Relaxed structures from a DFT study of Si on Al's site next to interstitial H in AlAs (F-43m)

They can include metastable forms and reference structures, such as a clean host or a free molecule. Learned potentials proposed many of the starting structures, and made any amorphous part.

A periodic cell (Al127As128HSi), relaxed in DD-r2SCAN (12.1% exact exchange):
257
Lattice="-11.335 11.335 11.335 11.335 -11.335 11.335 11.335 11.335 -11.335" pbc="T T T"
Al 11.336 8.501 -8.5
Al 8.5 11.335 -8.502
As 9.918 9.919 -7.085
As 7.084 12.752 -7.084
Al 5.67 5.666 -5.667
Al 11.335 5.669 -5.668
Al 8.501 8.502 -5.668
Al 5.667 11.336 -5.667
Al 11.332 11.335 -5.665
As 4.253 7.083 -4.25
As 9.919 7.087 -4.252
As 7.085 9.919 -4.251
As 4.25 12.752 -4.25
As 9.914 12.751 -4.247
As 7.081 15.583 -4.248
As 4.248 18.417 -4.248
Al 17.005 2.84 -2.838
Al 11.377 2.863 -2.832
Al 2.833 5.668 -2.833
Al 8.504 5.669 -2.837
Al 14.175 5.671 -2.838
Al 5.67 8.502 -2.835
Al 11.336 8.502 -2.834
Al 2.833 11.336 -2.833
Al 8.495 11.337 -2.828
Al 5.664 14.168 -2.829
Al 2.832 17 -2.829
As 1.416 1.417 -1.417
As 12.754 1.42 -1.411
As 18.417 1.418 -1.419
As 9.917 4.244 -1.422
As 4.252 4.25 -1.419
As 15.588 4.254 -1.417
As 1.417 7.087 -1.415
As 7.086 7.083 -1.419
As 12.752 7.083 -1.419
As 4.254 9.92 -1.42
As 9.918 9.919 -1.418
As 7.074 12.749 -1.407
As 1.418 12.754 -1.415
As 4.248 15.583 -1.412
As 1.414 18.41 -1.407
Al 0 -0.001 0
Al 5.663 -0.001 0.004
Al 11.334 0 0.008
Al 2.834 2.834 -0.001
Al 8.498 2.828 -0.002
Al 14.174 2.84 0.003
Al 0 5.67 0.002
Al 5.669 5.666 -0.002
Al 11.335 5.666 -0.003
Al 2.84 8.506 -0.003
Al 8.502 8.502 -0.002
Al 0 11.335 -0.001
Al 5.651 11.338 0.016
Al 2.833 14.168 0.013
Al 8.496 14.168 0.003
Al 0.002 16.987 0.016
Al 2.832 19.832 0.003
As 1.417 -1.417 1.417
As 7.081 -1.419 1.419
As 12.753 -1.417 1.419
As -1.418 1.416 1.415
As 4.248 1.418 1.419
As 9.917 1.419 1.419
As 15.586 1.417 1.417
As 1.416 4.25 1.416
As 7.086 4.25 1.415
As 12.751 4.252 1.417
As -1.418 7.09 1.424
As 4.253 7.085 1.414
As 9.917 7.083 1.415
As 1.436 9.934 1.41
As 7.087 9.92 1.413
As 4.226 12.744 1.441
As -1.402 12.772 1.41
As 1.409 15.561 1.441
As 7.079 15.583 1.419
As -1.416 18.422 1.413
As 4.248 18.414 1.419
Al 11.333 -2.835 2.834
Al 17.003 -2.834 2.834
Al 2.832 0 2.835
Al 8.5 -0.002 2.834
Al 14.17 0 2.836
Al 0 2.832 2.833
Al 5.668 2.834 2.833
Al 11.335 2.835 2.836
Al 17.003 2.835 2.834
Al -2.837 5.669 2.839
Al 2.839 5.664 2.828
Al 8.5 5.668 2.834
Al 14.169 5.669 2.834
Al 0.042 8.499 2.805
Al 5.67 8.506 2.827
Al 11.334 8.501 2.833
Al 8.5 11.336 2.835
Al 5.655 14.168 2.835
Al 2.833 16.99 2.835
Al 2.771 11.376 2.896
Al 0.041 14.106 2.896
As -1.418 4.248 4.249
As 1.419 7.079 4.248
As 7.082 7.087 4.25
As -1.434 9.902 4.196
As 4.257 9.934 4.231
As 9.918 9.918 4.25
As 7.083 12.754 4.249
As -1.402 15.592 4.231
As -4.249 18.418 4.25
As 1.418 18.418 4.249
As 12.752 -4.25 4.251
As 4.25 -1.417 4.251
As 9.914 -1.42 4.251
As 15.587 -1.417 4.251
As 1.415 1.417 4.252
As 7.084 1.417 4.251
As 12.75 1.415 4.251
As 15.583 4.248 4.25
As 4.251 4.25 4.251
As 9.917 4.252 4.251
As -4.255 7.081 4.257
As 12.751 7.085 4.25
As 4.226 15.561 4.259
As 1.27 12.605 4.397
Al 2.862 8.499 5.625
Al 2.771 14.106 5.626
Al -2.836 14.198 5.625
Al 11.334 -5.667 5.667
Al 2.833 -2.834 5.666
Al 8.495 -2.839 5.666
Al 14.17 -2.834 5.668
Al 5.667 -0.001 5.667
Al 11.332 -0.002 5.668
Al -2.835 2.834 5.669
Al 2.835 2.832 5.668
Al 8.5 2.835 5.668
Al 14.167 2.832 5.668
Al -0.001 5.66 5.668
Al 5.666 5.67 5.668
Al 11.335 5.668 5.668
Al 16.998 5.664 5.669
Al -2.832 8.503 5.676
Al 8.502 8.502 5.667
Al 5.668 11.335 5.667
Al 11.335 11.333 5.67
Al 5.651 16.987 5.665
Si -0.371 10.965 6.038
H -1.261 10.074 6.929
As 7.087 -7.081 7.083
As 12.751 -7.083 7.085
As 4.254 -4.248 7.083
As 9.918 -4.249 7.084
As 1.418 -1.416 7.085
As 7.085 -1.416 7.084
As 12.753 -1.417 7.084
As 4.252 1.416 7.085
As 9.918 1.418 7.084
As 1.418 4.248 7.085
As 7.083 4.253 7.085
As 12.752 4.25 7.085
As -1.414 7.074 7.081
As 4.243 7.09 7.085
As 9.919 7.086 7.084
As -4.261 9.922 7.081
As 1.471 9.902 7.101
As 7.086 9.92 7.083
As 12.751 9.915 7.088
As -1.434 12.807 7.101
As 4.257 12.772 7.069
As -4.245 15.579 7.085
As 1.436 15.592 7.069
Al 11.334 -8.5 8.502
Al 8.502 -5.665 8.501
Al 5.67 -2.833 8.501
Al 11.336 -2.833 8.5
Al 2.835 0 8.502
Al 8.501 0.001 8.5
Al -0.002 2.834 8.503
Al 5.668 2.834 8.502
Al 11.336 2.833 8.502
Al -2.834 5.664 8.501
Al 2.828 5.669 8.504
Al 8.501 5.67 8.5
Al -5.671 8.501 8.501
Al -0.008 8.503 8.5
Al 5.668 8.505 8.498
Al 11.336 8.496 8.507
Al -8.502 11.333 8.503
Al -2.832 11.327 8.5
Al 8.502 11.336 8.501
Al 2.862 11.378 8.503
Al -5.666 14.163 8.504
As 9.917 -7.082 9.919
As 7.086 -4.248 9.92
As 4.252 -1.417 9.92
As 9.919 -1.415 9.916
As 1.417 1.417 9.918
As 7.086 1.418 9.92
As -1.419 4.248 9.921
As 4.25 4.252 9.916
As 9.919 4.254 9.915
As -4.249 7.086 9.917
As 1.41 7.081 9.922
As 7.082 7.087 9.916
As -7.087 9.916 9.921
As -1.414 9.922 9.928
As 4.244 9.918 9.913
As 9.919 9.919 9.917
As -4.254 12.746 9.922
Al 8.5 -8.501 11.334
Al 5.669 -5.665 11.336
Al 2.833 -2.834 11.334
Al 8.504 -2.83 11.334
Al -0.001 0.001 11.335
Al 5.67 0 11.337
Al 2.833 2.835 11.334
Al 8.505 2.84 11.332
Al -5.668 5.668 11.335
Al -0.002 5.664 11.339
Al 5.666 5.67 11.333
Al -2.834 8.501 11.338
Al 2.828 8.499 11.334
Al 8.501 8.502 11.333
Al 5.666 11.335 11.332
As 7.084 4.254 12.749
As 7.083 9.918 12.75
As 7.086 -7.083 12.752
As 4.252 -4.248 12.752
As 1.416 -1.417 12.75
As 7.09 -1.417 12.759
As -1.418 1.417 12.752
As 4.25 1.417 12.751
As 1.417 4.248 12.755
As -1.419 7.082 12.754
As 4.25 7.087 12.751
Al 8.499 0.043 14.14
Al 5.669 -2.836 14.174
Al 2.831 0 14.168
Al -0.001 2.832 14.171
Al 5.664 2.84 14.163
Al -2.839 5.665 14.17
Al 2.833 5.669 14.168
Al 8.505 5.671 14.162
Al -5.671 8.497 14.17
As 4.248 -1.417 15.584
As 1.416 1.415 15.587
As 7.079 1.42 15.583
As -1.417 4.251 15.586
As 4.25 4.252 15.586
As -4.261 7.075 15.588
Al 2.833 -2.835 17.004
Al 5.659 0 17.003
Al -2.835 2.833 17.001
Al 2.832 2.835 17.003
As -1.417 1.418 18.419
As 4.248 1.419 18.42

A periodic cell (Al127As128HSi, charge +2), relaxed in r2SCAN:
257
Lattice="-11.3574 11.3574 11.3574 11.3574 -11.3574 11.3574 11.3574 11.3574 -11.3574" pbc="T T T"
Al 11.359 8.522 -8.523
As 7.104 7.101 -7.095
As 9.936 9.939 -7.104
Al 5.687 5.692 -5.669
Al 8.522 8.524 -5.679
As 7.102 4.262 -4.256
As 4.257 7.102 -4.257
As 9.947 7.091 -4.256
As 15.62 7.092 -4.28
As 7.088 9.936 -4.27
As 12.774 9.937 -4.282
Al 14.241 5.637 -2.881
Al 11.35 8.544 -2.871
Al 8.491 11.371 -2.868
Al 5.687 2.849 -2.826
Al 2.843 5.691 -2.827
Al 8.517 5.682 -2.836
Al 5.672 8.523 -2.841
Al 5.674 14.201 -2.844
Al 2.836 17.031 -2.83
As 1.418 1.422 -1.413
As 7.104 1.423 -1.417
As 15.62 4.238 -1.426
As 4.257 4.261 -1.416
As 9.947 4.262 -1.426
As 1.419 7.104 -1.414
As 7.089 7.094 -1.424
As 12.796 7.074 -1.443
As 4.257 9.94 -1.421
As 9.904 9.923 -1.449
As 1.421 12.776 -1.419
As 7.096 12.779 -1.422
As 4.26 15.615 -1.418
As 1.418 18.45 -1.414
Si 14.22 8.413 -0.105
Al 11.286 11.421 -0.118
Al -0.004 0.003 0.003
Al 5.682 0.003 0.005
Al 11.359 -0.005 0.004
Al 2.839 2.841 0.005
Al 8.522 2.839 0.006
Al 14.2 2.817 -0.004
Al 19.869 2.843 -0.003
Al 11.35 5.647 0.026
Al 0.005 5.677 0
Al 5.672 5.677 0.005
Al 17.047 5.663 -0.043
Al 2.84 8.521 0.003
Al 8.487 8.515 -0.003
Al 0.006 11.356 0.001
Al 5.671 11.36 -0.005
Al 2.839 14.195 -0.001
Al 2.838 19.873 0.003
As 12.61 9.678 1.161
As 1.418 -1.417 1.417
As 7.098 -1.42 1.42
As 12.776 -1.422 1.422
As 18.456 -1.42 1.42
As 4.257 1.418 1.419
As 9.936 1.414 1.421
As 15.616 1.412 1.42
As 7.088 4.248 1.418
As 12.774 4.235 1.419
As 1.42 4.26 1.422
As 18.44 4.271 1.419
As -1.415 7.097 1.421
As 4.257 7.096 1.423
As 9.904 7.069 1.406
As 15.577 7.123 1.377
As 1.421 9.939 1.422
As 7.09 9.937 1.419
As -1.416 12.778 1.418
As 4.258 12.776 1.419
As 1.42 15.614 1.418
As -1.415 18.46 1.417
Al 11.353 -2.836 2.843
Al 17.04 -2.835 2.842
Al 2.836 0.001 2.834
Al 8.514 -0.004 2.843
Al 14.193 -0.005 2.84
Al 19.872 0.003 2.835
Al -0.004 2.845 2.836
Al 5.671 2.831 2.844
Al 17.032 2.834 2.833
Al 2.839 5.675 2.844
Al 14.162 5.658 2.837
Al 0.006 8.519 2.839
Al 5.671 8.513 2.843
Al 2.841 11.357 2.84
Al 8.508 11.35 2.832
Al 0.005 14.198 2.839
Al 5.681 14.192 2.833
Al -2.825 17.05 2.844
Al 2.843 17.032 2.832
Al 11.346 2.821 2.851
Al 8.491 5.65 2.853
Al 11.287 8.4 2.903
Al -2.819 11.369 2.852
As 15.615 4.27 4.243
As 9.951 9.942 4.249
As 12.776 -4.253 4.262
As 4.259 -1.42 4.252
As 9.931 -1.42 4.266
As 15.614 -1.42 4.258
As 1.418 1.423 4.254
As 7.095 1.416 4.263
As 12.775 1.414 4.263
As 18.453 1.423 4.255
As -1.426 4.264 4.254
As 4.258 4.252 4.265
As 9.935 4.253 4.264
As 1.421 7.099 4.258
As 7.096 7.096 4.261
As 12.791 7.084 4.284
As -1.416 9.936 4.26
As 4.258 9.936 4.258
As -4.249 12.784 4.266
As 1.419 12.776 4.258
As 7.103 12.772 4.254
As -1.415 15.618 4.258
As 4.261 15.611 4.253
As 1.421 18.453 4.25
Al 11.357 -5.671 5.676
Al 2.842 -2.844 5.656
Al 8.512 -2.843 5.682
Al 14.196 -2.835 5.681
Al -0.011 0.012 5.661
Al 5.674 -0.006 5.674
Al 11.353 -0.004 5.684
Al 17.029 0.004 5.67
Al -2.846 2.846 5.671
Al 2.834 2.834 5.681
Al 8.512 2.831 5.686
Al 14.191 2.841 5.673
Al -0.004 5.684 5.671
Al 5.674 5.674 5.683
Al 11.346 5.658 5.702
Al 17.028 5.68 5.677
Al -2.844 8.519 5.668
Al 2.839 8.517 5.677
Al 8.518 8.509 5.681
Al 14.182 8.515 5.724
Al 11.354 11.337 5.713
Al -5.63 11.378 5.732
Al 0.005 11.357 5.68
Al 5.681 11.351 5.674
Al -2.826 14.207 5.689
Al 2.846 14.19 5.672
Al 8.52 14.19 5.673
Al 0.007 17.036 5.67
As 12.767 -7.079 7.118
As 9.938 -4.256 7.098
As 7.083 -1.42 7.111
As 12.777 -1.418 7.1
As -1.423 1.425 7.092
As 4.258 1.403 7.11
As 9.931 1.415 7.104
As 15.616 1.426 7.092
As -4.264 4.263 7.092
As 1.421 4.266 7.091
As 7.094 4.253 7.103
As 12.778 4.252 7.105
As -7.096 7.096 7.107
As -1.427 7.098 7.089
As 4.26 7.1 7.097
As 9.936 7.096 7.103
As -4.24 9.929 7.12
As 1.42 9.936 7.096
As 7.104 9.937 7.093
As -7.096 12.784 7.111
As -1.415 12.776 7.1
As 4.261 12.771 7.093
As 1.417 15.611 7.093
Al 11.357 -8.521 8.525
Al 8.53 -5.691 8.506
Al 5.69 -2.882 8.503
Al 11.362 -2.84 8.517
Al 2.805 -0.003 8.498
Al 8.516 -0.007 8.522
Al 14.196 0.004 8.515
Al 5.671 2.838 8.52
Al 11.354 2.831 8.523
Al -0.012 2.862 8.498
Al -2.845 5.683 8.512
Al 2.836 5.687 8.513
Al 8.512 5.673 8.523
Al -5.678 8.517 8.531
Al -0.005 8.52 8.51
Al 5.681 8.517 8.514
Al 11.35 8.508 8.536
Al -8.512 11.364 8.538
Al -2.825 11.362 8.532
Al 2.843 11.35 8.514
Al 8.519 11.352 8.521
Al 0.007 14.188 8.518
Al 5.691 14.179 8.505
As 9.938 -7.099 9.941
As 7.112 -4.263 9.934
As 9.942 -1.418 9.936
As 1.433 1.444 9.923
As 7.074 1.4 9.941
As 9.93 4.25 9.938
As -1.421 4.264 9.935
As 4.261 4.267 9.935
As -4.258 7.096 9.941
As 1.418 7.104 9.932
As 7.1 7.101 9.936
As -7.096 9.938 9.945
As -1.415 9.935 9.942
As 4.261 9.935 9.935
As 9.936 9.938 9.942
As 1.421 12.768 9.936
As 7.1 12.773 9.939
As 4.219 -1.463 9.963
Al -2.84 2.842 11.349
Al -0.008 5.696 11.348
Al 8.541 -2.847 11.35
Al 5.693 -0.02 11.391
Al 8.513 2.829 11.359
Al 2.825 2.884 11.355
Al -5.676 5.675 11.357
Al 5.679 5.692 11.357
Al 11.353 5.671 11.36
Al -2.841 8.52 11.358
Al 2.838 8.521 11.355
Al 8.517 8.519 11.36
Al 5.679 11.351 11.355
As 9.931 -9.931 12.777
As 7.125 -1.419 12.778
As -1.406 1.41 12.782
As 4.299 1.479 12.76
As -4.253 4.253 12.777
As 1.419 4.285 12.778
As 7.117 4.28 12.768
As -7.096 7.095 12.775
As -1.421 7.103 12.778
As 4.262 7.105 12.777
H 2.319 -0.892 13.304
Al 8.516 -5.675 14.19
Al 5.693 -2.806 14.177
Al -0.003 2.873 14.177
Al 5.727 2.893 14.217
Al -2.839 5.681 14.191
Al 2.845 5.699 14.203
Al -5.678 8.516 14.19
Al 3.138 0.318 14.515
As 7.074 -4.256 15.597
As -1.42 4.26 15.616
As 4.262 4.271 15.624
As -4.257 7.099 15.612
As 4.299 -1.437 15.675
As 1.382 1.467 15.664
Al -5.666 5.666 17.018
Al 2.852 2.884 17.081
As 1.419 -1.419 18.482
As -1.42 1.419 18.457
As -4.255 4.253 18.45

A periodic cell (Al127As128HSi), relaxed in r2SCAN:
257
Lattice="-11.3574 11.3574 11.3574 11.3574 -11.3574 11.3574 11.3574 11.3574 -11.3574" pbc="T T T"
Al 11.358 8.518 -8.517
As 7.099 7.097 -7.099
As 9.937 9.938 -7.099
As 7.098 12.777 -7.098
Al 5.68 5.678 -5.678
Al 11.357 5.68 -5.679
Al 8.517 8.519 -5.679
Al 5.678 11.358 -5.678
Al 11.354 11.358 -5.676
As 4.26 7.097 -4.258
As 9.938 7.101 -4.26
As 7.098 9.939 -4.259
As 4.258 12.777 -4.258
As 9.933 12.777 -4.255
As 7.095 15.614 -4.256
As 4.256 18.453 -4.256
Al 5.679 2.834 -2.836
Al 17.038 2.846 -2.843
Al 11.399 2.87 -2.836
Al 2.838 5.68 -2.838
Al 8.52 5.68 -2.842
Al 14.202 5.682 -2.843
Al 5.68 8.519 -2.84
Al 11.357 8.519 -2.839
Al 2.838 11.359 -2.838
Al 8.511 11.359 -2.833
Al 5.675 14.196 -2.834
Al 2.837 17.033 -2.834
As 1.419 1.42 -1.42
As 12.779 1.422 -1.414
As 18.453 1.421 -1.421
As 4.259 4.259 -1.421
As 9.936 4.253 -1.424
As 15.618 4.262 -1.419
As 1.419 7.101 -1.418
As 7.099 7.097 -1.421
As 12.777 7.097 -1.421
As 4.261 9.939 -1.422
As 9.937 9.939 -1.42
As 1.42 12.779 -1.418
As 7.088 12.775 -1.41
As 4.255 15.614 -1.414
As 1.416 18.446 -1.41
Al 0 -0.001 0
Al 5.674 -0.001 0.004
Al 11.356 0 0.008
Al 17.034 0 -0.002
Al 2.839 2.839 -0.001
Al 8.514 2.834 -0.001
Al 14.201 2.845 0.003
Al -0.001 5.681 0.001
Al 5.68 5.678 -0.001
Al 11.357 5.678 -0.002
Al 2.845 8.522 -0.003
Al 8.518 8.519 -0.002
Al -0.001 11.358 -0.001
Al 5.662 11.36 0.016
Al 2.837 14.196 0.013
Al 8.512 14.196 0.003
Al 0.002 17.02 0.016
Al 2.837 19.871 0.003
As 1.419 -1.42 1.42
As 7.095 -1.422 1.422
As 12.778 -1.42 1.422
As 18.454 -1.42 1.418
As 4.255 1.42 1.423
As 9.936 1.422 1.422
As 15.617 1.42 1.42
As 1.419 4.259 1.419
As 7.099 4.259 1.419
As 12.776 4.26 1.42
As -1.421 7.103 1.426
As 4.261 7.099 1.417
As 9.936 7.097 1.418
As 7.1 9.939 1.417
As 1.438 9.953 1.413
As -1.406 12.797 1.413
As 4.233 12.769 1.445
As 1.411 15.592 1.445
As 7.092 15.614 1.423
As 4.255 18.451 1.423
Al 11.355 -2.84 2.84
Al 17.036 -2.84 2.84
Al 2.837 0 2.841
Al 8.516 -0.002 2.84
Al 14.197 0 2.841
Al 19.874 0 2.839
Al -0.001 2.838 2.839
Al 5.679 2.839 2.839
Al 11.356 2.841 2.841
Al 17.036 2.84 2.84
Al -2.843 5.68 2.845
Al 2.844 5.676 2.834
Al 8.516 5.68 2.84
Al 14.197 5.68 2.84
Al 0.041 8.516 2.81
Al 5.681 8.522 2.833
Al 11.356 8.518 2.838
Al 8.516 11.359 2.84
Al 5.665 14.196 2.841
Al 2.837 17.024 2.841
Al 2.776 11.397 2.902
Al 0.039 14.135 2.902
As -1.439 9.92 4.202
As 4.265 9.953 4.24
As -1.406 15.624 4.24
As 12.776 -4.258 4.259
As 4.258 -1.42 4.259
As 9.933 -1.423 4.26
As 15.617 -1.42 4.26
As 1.417 1.419 4.261
As 7.098 1.42 4.259
As 12.774 1.418 4.26
As -1.421 4.257 4.258
As 4.259 4.259 4.259
As 9.936 4.261 4.26
As 15.613 4.257 4.259
As -4.264 7.095 4.266
As 1.421 7.094 4.257
As 7.096 7.101 4.259
As 12.776 7.099 4.259
As 9.937 9.938 4.258
As 7.096 12.779 4.258
As 4.233 15.592 4.267
As 1.42 18.455 4.258
As 1.272 12.631 4.406
Al 2.869 8.516 5.637
Al 2.776 14.135 5.639
Al -2.843 14.227 5.637
Al 11.356 -5.678 5.678
Al 2.838 -2.84 5.678
Al 8.511 -2.845 5.678
Al 14.197 -2.84 5.679
Al 5.678 -0.001 5.678
Al 11.354 -0.002 5.679
Al -2.842 2.839 5.681
Al 2.84 2.838 5.679
Al 8.517 2.841 5.679
Al 14.194 2.838 5.68
Al -0.001 5.671 5.679
Al 5.677 5.681 5.679
Al 11.357 5.679 5.68
Al 17.031 5.675 5.68
Al -2.839 8.52 5.687
Al 8.518 8.518 5.678
Al 14.195 8.517 5.681
Al 5.679 11.358 5.679
Al 11.357 11.355 5.682
Al 5.662 17.02 5.676
Si -0.367 10.991 6.045
H -1.26 10.098 6.938
As 7.1 -7.095 7.097
As 12.775 -7.097 7.099
As 4.262 -4.256 7.097
As 9.937 -4.258 7.098
As 1.42 -1.419 7.099
As 7.098 -1.419 7.098
As 12.777 -1.42 7.098
As 4.26 1.419 7.099
As 9.937 1.421 7.098
As 1.42 4.257 7.099
As 7.096 4.261 7.099
As 12.776 4.259 7.099
As -1.417 7.088 7.095
As 4.252 7.103 7.099
As 9.938 7.1 7.098
As -4.27 9.941 7.095
As 1.476 9.92 7.117
As 7.1 9.939 7.097
As 12.776 9.934 7.102
As -1.439 12.835 7.117
As 4.265 12.797 7.084
As -4.255 15.611 7.099
As 1.438 15.624 7.084
Al 11.356 -8.517 8.519
Al 8.518 -5.676 8.518
Al 5.68 -2.838 8.518
Al 11.357 -2.839 8.517
Al 2.84 0 8.519
Al 8.517 0.001 8.517
Al -0.003 2.839 8.52
Al 5.678 2.839 8.519
Al 11.358 2.839 8.519
Al -2.84 5.675 8.518
Al 2.833 5.68 8.521
Al 8.518 5.681 8.517
Al -5.683 8.518 8.518
Al -0.009 8.52 8.517
Al 5.679 8.522 8.515
Al 11.358 8.512 8.524
Al -2.838 11.349 8.516
Al -8.519 11.356 8.52
Al 2.868 11.4 8.521
Al 8.518 11.359 8.518
As 9.936 -7.096 9.939
As 7.099 -4.257 9.94
As 4.26 -1.42 9.939
As 9.938 -1.418 9.936
As 1.419 1.42 9.938
As 7.099 1.421 9.94
As -1.423 4.257 9.941
As 4.258 4.261 9.936
As 9.938 4.263 9.935
As -4.259 7.1 9.937
As 1.412 7.095 9.941
As 7.096 7.101 9.936
As -7.102 9.936 9.941
As -1.417 9.941 9.948
As 4.252 9.937 9.933
As 9.938 9.938 9.937
As -4.263 12.771 9.941
Al 8.516 -8.518 11.357
Al 5.68 -5.677 11.359
Al 2.838 -2.84 11.357
Al 8.52 -2.836 11.356
Al -0.002 0.001 11.358
Al 5.68 0 11.359
Al 2.838 2.84 11.356
Al 8.521 2.846 11.354
Al -5.68 5.679 11.358
Al -0.002 5.675 11.362
Al 5.676 5.681 11.356
Al -2.84 8.518 11.361
Al 2.833 8.515 11.356
Al 8.518 8.519 11.355
As 9.936 -9.938 12.776
As 7.099 -7.097 12.778
As 4.259 -4.257 12.778
As 1.418 -1.42 12.776
As 7.102 -1.42 12.783
As -1.421 1.42 12.778
As 4.258 1.42 12.776
As 1.419 4.257 12.78
As 7.097 4.262 12.774
As -1.423 7.096 12.78
As 4.258 7.1 12.776
As 9.938 7.101 12.774
Al 5.679 -2.842 14.203
Al 2.837 0 14.196
Al 8.514 0.042 14.167
Al -0.002 2.838 14.199
Al 5.675 2.845 14.192
Al -2.845 5.676 14.198
Al 2.838 5.68 14.196
Al 8.521 5.682 14.191
Al -5.683 8.514 14.198
As 4.256 -1.42 15.615
As 1.418 1.418 15.619
As 7.092 1.422 15.614
As -1.421 4.259 15.617
As 4.258 4.26 15.617
As -4.27 7.089 15.619
Al 5.67 0 17.037
Al -2.841 2.839 17.035
Al 2.837 2.841 17.036
As -1.42 1.421 18.456
As 4.256 1.422 18.456
